Relaxed point defects in Al2CO (R-3m)

Each is one defect in a periodic cell, named by the atoms that it adds and removes. Nearby atoms may have rearranged, and its site needn't be the most stable one. Unless it was free, the lattice is the bulk crystal's, which may come from another functional.

One interstitial Fe atom (Al48C24FeO24, charge -2, atomic moments summing to 1.5 μB), loosely relaxed in r2SCAN:
97
Lattice="-9.1875 -5.3044 0 -9.1875 5.3044 0 3.0625 -3.5363 -9.7519" pbc="T T T"
Al -4.629 -6.184 -9.729
Al -12.264 -3.562 -9.726
Al -9.179 -3.558 -9.729
Al -3.072 -3.524 -9.734
Al 0.007 -3.515 -9.732
Al -7.635 -0.875 -9.729
O -4.609 -2.616 -8.862
O -9.155 -5.335 -8.829
O -6.174 -5.327 -8.83
O -3.393 -5.123 -8.799
O -10.722 -3.031 -8.799
O -13.872 -2.709 -8.78
O -7.585 -2.706 -8.782
O -1.523 -2.553 -8.783
O 1.537 -2.612 -8.834
O -6.092 -0.012 -8.831
O -3.094 -0.028 -8.833
O -8.868 0.192 -8.794
Al -9.159 -5.281 -6.968
Al -6.12 -5.309 -6.963
Al -3.093 -5.289 -7.022
Al -10.721 -2.67 -7.03
Al -4.591 -2.652 -7.021
Al 1.519 -2.651 -6.973
Al -9.199 0.03 -7.027
Al -6.132 -0.006 -6.966
Al -3.073 0.005 -6.97
Al -13.803 -2.695 -6.948
Al -7.635 -2.659 -6.945
Al -1.541 -2.628 -6.947
C -10.73 -0.885 -6.252
C -7.653 -6.192 -6.18
C -12.249 -3.535 -6.179
C -9.184 -3.521 -6.177
C -6.107 -3.543 -6.159
C -3.066 -3.529 -6.16
C -13.786 -0.941 -6.197
C -7.703 -0.862 -6.199
C -4.598 -0.884 -6.161
C -1.495 -0.835 -6.2
C -9.198 1.785 -6.175
C -6.156 1.758 -6.172
Al -4.591 -4.802 -4.854
Al -10.693 -4.37 -4.896
Al -7.655 -4.423 -4.899
Al -15.342 -1.816 -4.88
Al -12.227 -1.812 -4.915
Al -9.241 -1.765 -4.92
Al 0.042 -1.768 -4.882
Al -6.445 -1.556 -4.856
Al -2.748 -1.554 -4.865
Al -10.728 0.876 -4.935
Al -7.699 0.925 -4.89
Al -4.599 0.883 -4.897
Fe -4.597 -2.662 -4.719
C -6.134 -5.394 -3.588
C -9.158 -5.294 -3.598
C -13.791 -2.7 -3.6
C -10.715 -2.658 -3.624
C -7.7 -2.631 -3.597
C -1.497 -2.622 -3.597
C -12.246 -0.094 -3.602
C -9.227 0.01 -3.614
C -6.195 0.033 -3.583
C -3.009 0.034 -3.587
C -7.673 2.644 -3.602
Al -4.603 -0.833 -2.866
Al -6.209 -3.617 -2.816
Al -12.241 -3.529 -2.804
Al -9.197 -3.532 -2.808
Al -13.782 -0.955 -2.774
Al -16.853 -0.909 -2.794
Al -10.718 -0.911 -2.809
Al -7.717 -0.863 -2.777
Al -1.488 -0.855 -2.774
Al -12.181 1.688 -2.836
Al -9.197 1.768 -2.805
Al -6.147 1.769 -2.794
C -4.601 -2.691 -2.706
O -13.779 -0.984 -0.956
O -7.753 -0.849 -0.959
O -1.453 -0.838 -0.956
O -6.436 -3.706 -0.922
O -12.226 -3.503 -0.933
O -9.231 -3.534 -0.934
O -16.862 -0.922 -0.925
O -10.706 -0.921 -0.934
O -4.595 -0.544 -0.934
O -11.948 1.605 -0.929
O -9.16 1.774 -0.934
O -6.146 1.799 -0.927
Al -4.596 -2.666 -0.81
Al -10.722 -2.655 -0.006
Al -9.201 -0.002 -0.005
Al -0.004 0.001 -0.003
Al -4.593 2.647 -0.004
Al -7.661 2.652 -0.009

One interstitial Fe atom (Al48C24FeO24, charge -1, atomic moments summing to 2.3 μB), loosely relaxed in r2SCAN:
97
Lattice="-9.1875 -5.3044 0 -9.1875 5.3044 0 3.0625 -3.5363 -9.7519" pbc="T T T"
Al -4.631 -6.183 -9.724
Al -12.263 -3.573 -9.724
Al -9.182 -3.573 -9.724
Al -3.088 -3.515 -9.722
Al 0.018 -3.513 -9.724
Al -7.63 -0.878 -9.723
O -9.157 -5.342 -8.835
O -6.178 -5.319 -8.832
O -3.396 -5.118 -8.797
O -10.723 -3.037 -8.8
O -13.866 -2.707 -8.79
O -7.585 -2.706 -8.785
O -4.616 -2.612 -8.846
O -1.533 -2.564 -8.786
O 1.541 -2.61 -8.837
O -6.085 -0.014 -8.831
O -3.097 -0.039 -8.834
O -8.868 0.189 -8.799
Al -9.159 -5.286 -6.975
Al -6.128 -5.31 -6.972
Al -3.086 -5.293 -7.027
Al -13.804 -2.703 -6.959
Al -10.723 -2.676 -7.034
Al -7.639 -2.668 -6.951
Al -4.593 -2.654 -6.997
Al 1.521 -2.653 -6.979
Al -1.54 -2.637 -6.952
Al -9.204 0.026 -7.033
Al -6.131 -0.011 -6.97
Al -3.075 -0.001 -6.973
C -7.653 -6.194 -6.18
C -12.253 -3.543 -6.18
C -9.185 -3.526 -6.179
C -13.788 -0.946 -6.217
C -10.733 -0.888 -6.248
C -7.706 -0.868 -6.213
C -1.494 -0.842 -6.21
C -9.199 1.78 -6.179
C -6.155 1.751 -6.175
C -6.106 -3.546 -6.136
C -3.07 -3.532 -6.138
C -4.599 -0.893 -6.141
Al -4.593 -4.815 -4.902
Al -10.691 -4.369 -4.904
Al -7.662 -4.425 -4.898
Al -15.342 -1.822 -4.89
Al -12.228 -1.82 -4.923
Al -9.25 -1.765 -4.924
Al 0.051 -1.767 -4.888
Al -6.468 -1.573 -4.88
Al -2.728 -1.57 -4.883
Al -10.72 0.874 -4.932
Al -7.701 0.925 -4.9
Al -4.599 0.882 -4.9
Fe -4.595 -2.656 -4.616
C -6.123 -5.366 -3.598
C -9.158 -5.288 -3.603
C -13.792 -2.695 -3.607
C -10.722 -2.654 -3.624
C -7.703 -2.625 -3.599
C -1.489 -2.617 -3.599
C -12.256 -0.062 -3.614
C -9.226 0.014 -3.619
C -6.183 0.018 -3.593
C -3.017 0.023 -3.594
C -7.665 2.648 -3.606
Al -6.229 -3.6 -2.794
Al -12.244 -3.528 -2.81
Al -9.201 -3.526 -2.809
Al -16.845 -0.9 -2.801
Al -13.782 -0.95 -2.785
Al -10.724 -0.901 -2.817
Al -7.72 -0.859 -2.781
Al -1.481 -0.852 -2.777
Al -4.598 -0.769 -2.791
Al -12.148 1.704 -2.804
Al -9.188 1.772 -2.807
Al -6.145 1.768 -2.802
C -4.594 -2.658 -2.699
O -13.782 -0.981 -0.965
O -7.746 -0.842 -0.961
O -1.452 -0.838 -0.96
O -6.401 -3.698 -0.917
O -12.231 -3.516 -0.938
O -9.222 -3.529 -0.938
O -16.854 -0.919 -0.933
O -10.714 -0.917 -0.942
O -4.599 -0.571 -0.917
O -11.982 1.606 -0.919
O -9.168 1.774 -0.936
O -6.15 1.787 -0.933
Al -4.595 -2.66 -0.755
Al -9.188 -5.305 -0.009
Al -10.722 -2.655 -0.014
Al -9.202 -0.002 -0.009
Al -7.662 2.65 -0.012
Al -4.597 2.643 -0.01

One interstitial Fe atom (Al48C24FeO24, charge +1, atomic moments summing to 2.6 μB), relaxed in r2SCAN:
97
Lattice="-9.1875 -5.3044 0 -9.1875 5.3044 0 3.0625 -3.5363 -9.7519" pbc="T T T"
Al -4.615 -6.173 -9.707
Al -12.251 -3.559 -9.714
Al -9.194 -3.565 -9.718
Al -3.084 -3.537 -9.719
Al 0.016 -3.533 -9.714
Al -7.64 -0.876 -9.712
O -4.612 -2.628 -8.864
O -9.172 -5.33 -8.837
O -6.164 -5.309 -8.826
O -3.251 -5.196 -8.824
O -10.721 -2.85 -8.846
O -13.834 -2.685 -8.81
O -7.608 -2.694 -8.805
O -1.537 -2.603 -8.809
O 1.538 -2.632 -8.835
O -6.092 -0.013 -8.825
O -3.091 -0.028 -8.828
O -9.032 0.089 -8.848
Al -9.16 -5.292 -6.979
Al -6.134 -5.308 -6.965
Al -3.072 -5.304 -7.015
Al -13.797 -2.69 -6.967
Al -10.726 -2.664 -7.031
Al -7.651 -2.667 -6.964
Al -4.593 -2.668 -7.042
Al 1.528 -2.654 -6.979
Al -1.534 -2.646 -6.967
Al -9.219 0.015 -7.035
Al -6.12 -0.004 -6.967
Al -3.08 -0.005 -6.968
C -7.654 -6.196 -6.176
C -12.253 -3.549 -6.187
C -9.19 -3.529 -6.186
C -13.787 -0.931 -6.215
C -10.732 -0.893 -6.222
C -7.703 -0.862 -6.24
C -1.498 -0.851 -6.222
C -9.196 1.772 -6.188
C -6.141 1.751 -6.173
C -6.102 -3.53 -6.123
C -3.079 -3.528 -6.142
C -4.6 -0.929 -6.094
Al -4.58 -4.808 -4.89
Al -10.69 -4.367 -4.903
Al -7.674 -4.433 -4.894
Al -15.336 -1.82 -4.885
Al -12.228 -1.823 -4.912
Al -9.276 -1.772 -4.915
Al 0.071 -1.771 -4.884
Al -6.553 -1.555 -4.861
Al -2.659 -1.574 -4.862
Al -10.706 0.86 -4.928
Al -7.704 0.937 -4.9
Al -4.599 0.896 -4.889
Fe -4.615 -2.585 -4.732
C -6.118 -5.351 -3.595
C -9.16 -5.292 -3.6
C -13.787 -2.691 -3.602
C -10.726 -2.657 -3.618
C -7.708 -2.626 -3.589
C -1.486 -2.622 -3.591
C -12.258 -0.053 -3.608
C -9.224 0.011 -3.614
C -6.185 0.01 -3.584
C -3.019 0.008 -3.586
C -7.66 2.65 -3.603
Al -6.229 -3.594 -2.801
Al -12.242 -3.535 -2.803
Al -9.209 -3.53 -2.802
C -4.591 -2.661 -2.798
Al -16.84 -0.896 -2.799
Al -13.783 -0.943 -2.771
Al -10.728 -0.902 -2.812
Al -7.728 -0.857 -2.756
Al -1.475 -0.853 -2.753
Al -4.602 -0.772 -2.798
Al -12.146 1.704 -2.815
Al -9.181 1.771 -2.804
Al -6.144 1.769 -2.8
O -6.256 -3.603 -0.876
O -12.243 -3.541 -0.931
O -9.2 -3.526 -0.93
O -13.786 -0.955 -0.94
O -16.841 -0.896 -0.93
O -10.727 -0.899 -0.939
O -7.725 -0.859 -0.935
O -1.469 -0.858 -0.929
O -4.603 -0.744 -0.88
O -12.114 1.684 -0.885
O -9.189 1.776 -0.935
O -6.137 1.769 -0.932
Al -4.583 -2.666 -0.829
Al -9.18 -5.299 -0.004
Al -10.723 -2.657 -0.012
Al -9.211 -0.003 -0.015
Al -4.598 2.637 -0.008
Al -7.661 2.654 -0.023

One interstitial Fe atom (Al48C24FeO24, charge +3, atomic moments summing to 1 μB), relaxed in r2SCAN:
97
Lattice="-9.1875 -5.3044 0 -9.1875 5.3044 0 3.0625 -3.5363 -9.7519" pbc="T T T"
Al -12.262 -3.54 -9.748
Al -9.187 -3.543 -9.748
Al 3.057 -3.533 -9.746
O -4.593 -2.65 -8.969
O -3.066 -5.307 -8.855
O -9.181 -5.304 -8.834
O -6.133 -5.315 -8.836
O -13.809 -2.671 -8.824
O -10.726 -2.653 -8.846
O -7.636 -2.67 -8.837
O 1.522 -2.65 -8.829
O -1.536 -2.638 -8.845
O -9.202 0.001 -8.849
O -6.123 -0.011 -8.842
O -3.077 -0.003 -8.844
Al -4.596 -2.661 -7.211
Al -9.155 -5.277 -6.978
Al -6.112 -5.302 -6.977
Al -3.089 -5.304 -6.991
Al -13.793 -2.683 -6.97
Al -10.729 -2.644 -6.989
Al -7.655 -2.631 -6.989
Al -1.541 -2.622 -6.991
Al 1.526 -2.644 -6.976
Al -9.236 0.027 -6.991
Al -6.139 -0.003 -6.99
Al -3.061 -0.003 -6.991
C -7.64 -6.177 -6.17
C -12.254 -3.561 -6.18
C -9.174 -3.513 -6.18
C -6.068 -3.494 -6.175
C -3.122 -3.499 -6.188
C -4.599 -0.966 -6.16
C -13.786 -0.925 -6.191
C -10.747 -0.875 -6.18
C -7.703 -0.852 -6.222
C -1.498 -0.849 -6.211
C -6.136 1.74 -6.171
C -9.214 1.788 -6.178
Fe -4.607 -2.592 -5.002
Al -10.686 -4.378 -4.88
Al -7.669 -4.432 -4.856
Al -15.328 -1.823 -4.872
Al -12.241 -1.83 -4.877
Al -9.275 -1.77 -4.881
Al 0.074 -1.763 -4.874
Al -10.714 0.867 -4.866
Al -7.698 0.929 -4.883
Al -4.594 0.884 -4.854
Al -4.59 -4.812 -4.814
Al -6.546 -1.567 -4.817
Al -2.656 -1.576 -4.813
C -9.167 -5.299 -3.597
C -6.119 -5.348 -3.569
C -13.78 -2.688 -3.597
C -10.727 -2.662 -3.615
C -7.7 -2.641 -3.566
C -1.499 -2.634 -3.563
C -12.259 -0.043 -3.57
C -9.218 0.003 -3.602
C -6.172 -0.002 -3.567
C -3.025 -0.001 -3.569
C -7.656 2.646 -3.612
C -4.593 -2.698 -3.263
Al -6.203 -3.584 -2.768
Al -12.239 -3.54 -2.792
Al -9.213 -3.538 -2.791
Al -16.844 -0.904 -2.796
Al -10.726 -0.91 -2.798
Al -4.597 -0.838 -2.804
Al -12.175 1.718 -2.764
Al -9.175 1.769 -2.802
Al -6.138 1.767 -2.803
Al -13.783 -0.949 -2.74
Al -7.723 -0.865 -2.742
Al -1.476 -0.858 -2.73
O -6.111 1.784 -0.951
O -6.178 -3.569 -0.906
O -12.243 -3.533 -0.927
O -9.203 -3.544 -0.926
O -16.852 -0.889 -0.933
O -13.781 -0.899 -0.905
O -10.72 -0.897 -0.934
O -7.679 -0.908 -0.922
O -4.596 -0.851 -0.932
O -1.523 -0.877 -0.899
O -12.209 1.739 -0.902
O -9.203 1.778 -0.949
Al -6.108 -0.009 -0.052
Al -7.66 2.669 -0.059
Al -10.724 -2.66 -0.002
Al -7.671 -2.666 -0.001
Al -4.599 -2.66 -0.047
Al -9.214 -0.016 -0.046
Al -3.066 0.004 -0.002
Al -10.718 2.645 -0.004
Al -4.593 2.649 -0.011
